Relaxed structures from a DFT study of Ni substituting for Ru at the Σ3 (112)[1-10] symmetric tilt grain boundary in CsCl-type RuAl

They can include metastable forms and reference structures, such as a clean host or a free molecule. Learned potentials proposed many of the starting structures, and made any amorphous part.

A bicrystal and its third vector (Al88NiRu87), relaxed in r2SCAN:
176
Lattice="8.4373 5.1668 -0.0059 -8.4373 5.1668 -0.0059 0 -0.031 27.0488" pbc="T T T"
Al 1.054 0.948 -0.001
Ru -3.165 3.513 0.005
Ru 1.054 3.512 -0.001
Ru 5.273 3.512 0.006
Al -3.165 6.115 -0.002
Al 1.054 6.114 -0.001
Al 5.273 6.114 -0.003
Ru 1.054 8.679 -0.001
Ru -5.275 5.129 1.26
Ru -1.055 5.129 1.26
Ru 3.163 5.13 1.256
Ru 7.382 5.13 1.262
Al -1.055 2.567 1.368
Al 3.163 2.567 1.36
Al -1.055 7.734 1.36
Al 3.163 7.733 1.362
Ru 1.054 1.675 2.455
Al -3.165 4.265 2.524
Al 1.053 4.264 2.517
Al 5.273 4.265 2.524
Ru -3.165 6.842 2.454
Ru 1.054 6.842 2.455
Ru 5.273 6.843 2.454
Al 1.055 9.431 2.517
Ru 3.162 3.449 3.735
Ru -5.273 3.45 3.743
Ru -1.056 3.45 3.743
Al -5.274 6.039 3.738
Al -1.055 6.039 3.744
Al 3.164 6.039 3.745
Ru -1.055 8.616 3.735
Al -1.056 0.872 3.751
Al -3.165 2.568 4.927
Al 1.054 2.568 4.92
Ru -7.384 5.159 4.937
Ru -3.165 5.16 4.94
Ru 1.055 5.159 4.931
Ru 5.273 5.161 4.938
Al -3.165 7.737 4.918
Al 1.054 7.735 4.92
Ru -1.055 1.735 6.173
Al -5.276 4.319 6.175
Al -1.054 4.319 6.175
Al 3.164 4.318 6.167
Ru -5.272 6.902 6.159
Ru -1.057 6.902 6.165
Ru 3.163 6.901 6.167
Al -1.056 9.485 6.167
Al 1.056 0.844 7.364
Ru -3.165 3.433 7.372
Ru 1.055 3.428 7.365
Ru 5.273 3.432 7.368
Al -3.165 6.015 7.369
Al 1.052 6.01 7.364
Al 5.273 6.016 7.37
Ru 1.053 8.595 7.365
Al -1.06 2.599 8.619
Al 3.166 2.595 8.61
Ru -5.274 5.171 8.596
Ru -1.055 5.171 8.602
Ru 3.164 5.173 8.599
Ru 7.382 5.173 8.599
Al -1.059 7.762 8.61
Al 3.168 7.766 8.613
Ru 1.049 1.719 9.791
Al -3.165 4.301 9.803
Al 1.057 4.297 9.786
Al 5.273 4.291 9.79
Ru -3.165 6.872 9.811
Ru 1.058 6.886 9.791
Ru 5.273 6.892 9.806
Al 1.051 9.464 9.786
Al -1.053 0.899 11.014
Al -5.28 6.072 10.989
Al -1.05 6.072 10.995
Al 3.16 6.065 11.008
Ru -5.268 3.501 11.092
Ru -1.061 3.501 11.092
Ru 3.165 3.485 11.073
Ru -1.057 8.652 11.073
Al -3.165 2.617 12.191
Al 1.053 2.6 12.163
Ni -3.165 5.228 12.183
Al -3.165 7.755 12.17
Al 1.055 7.767 12.163
Ru -7.37 5.203 12.278
Ru 1.041 5.203 12.284
Ru 5.273 5.205 12.268
Ru -1.057 1.638 13.526
Al -5.217 4.203 13.537
Al -1.112 4.203 13.537
Al 3.166 4.195 13.521
Ru -5.23 6.776 13.492
Ru -1.1 6.776 13.498
Ru 3.165 6.805 13.52
Al -1.058 9.362 13.521
Ru -7.374 5.133 14.771
Ru 1.045 5.133 14.777
Ru -3.165 5.153 14.771
Ru 5.273 5.159 14.777
Al 1.072 2.521 14.871
Al -3.165 2.561 14.902
Al -3.165 7.716 14.889
Al 1.035 7.688 14.871
Al -1.052 0.844 16.037
Ru -5.301 3.423 15.981
Ru -1.028 3.423 15.981
Ru 3.162 3.437 15.969
Al -5.26 6.004 16.018
Al -1.069 6.004 16.024
Al 3.16 6.011 16.031
Ru -1.054 8.603 15.969
Ru 1.064 1.65 17.25
Al -3.165 4.245 17.223
Ru 1.044 6.817 17.25
Al 1.058 4.23 17.272
Al 5.273 4.235 17.267
Ru -3.165 6.828 17.255
Ru 5.273 6.828 17.257
Al 1.05 9.396 17.272
Al -1.05 2.538 18.441
Al 3.165 2.54 18.437
Ru -5.271 5.113 18.441
Ru -1.059 5.113 18.447
Ru 3.164 5.116 18.446
Ru 7.381 5.116 18.446
Al -1.057 7.706 18.437
Al 3.158 7.705 18.435
Al 1.055 0.786 19.684
Ru -3.165 3.377 19.673
Ru 1.054 3.37 19.684
Ru 5.273 3.375 19.688
Al -3.165 5.958 19.682
Al 1.053 5.953 19.684
Al 5.273 5.957 19.687
Ru 1.053 8.536 19.684
Ru -1.055 1.676 20.886
Al -5.272 4.259 20.884
Al -1.057 4.259 20.884
Al 3.164 4.261 20.879
Ru -5.273 6.842 20.874
Ru -1.056 6.842 20.88
Ru 3.162 6.843 20.88
Al -1.056 9.428 20.879
Al -3.165 2.512 22.125
Al 1.054 2.508 22.128
Ru -7.383 5.099 22.122
Ru -3.165 5.101 22.12
Ru 1.053 5.099 22.116
Ru 5.273 5.102 22.124
Al -3.165 7.677 22.127
Al 1.054 7.675 22.128
Al -1.055 0.813 23.309
Ru -5.273 3.391 23.316
Ru -1.057 3.391 23.316
Ru 3.163 3.391 23.311
Al -5.274 5.98 23.296
Al -1.055 5.98 23.302
Al 3.163 5.98 23.303
Ru -1.056 8.558 23.311
Al -3.165 4.205 24.536
Al 1.054 4.205 24.53
Al 5.273 4.205 24.538
Al 1.054 9.371 24.53
Ru 1.054 1.616 24.593
Ru -3.165 6.783 24.591
Ru 1.053 6.782 24.593
Ru 5.273 6.784 24.591
Al -1.056 2.508 25.691
Al 3.164 2.508 25.685
Al -1.056 7.675 25.685
Al 3.163 7.674 25.685
Ru -5.274 5.07 25.798
Ru -1.055 5.07 25.798
Ru 3.163 5.07 25.793
Ru 7.382 5.07 25.799
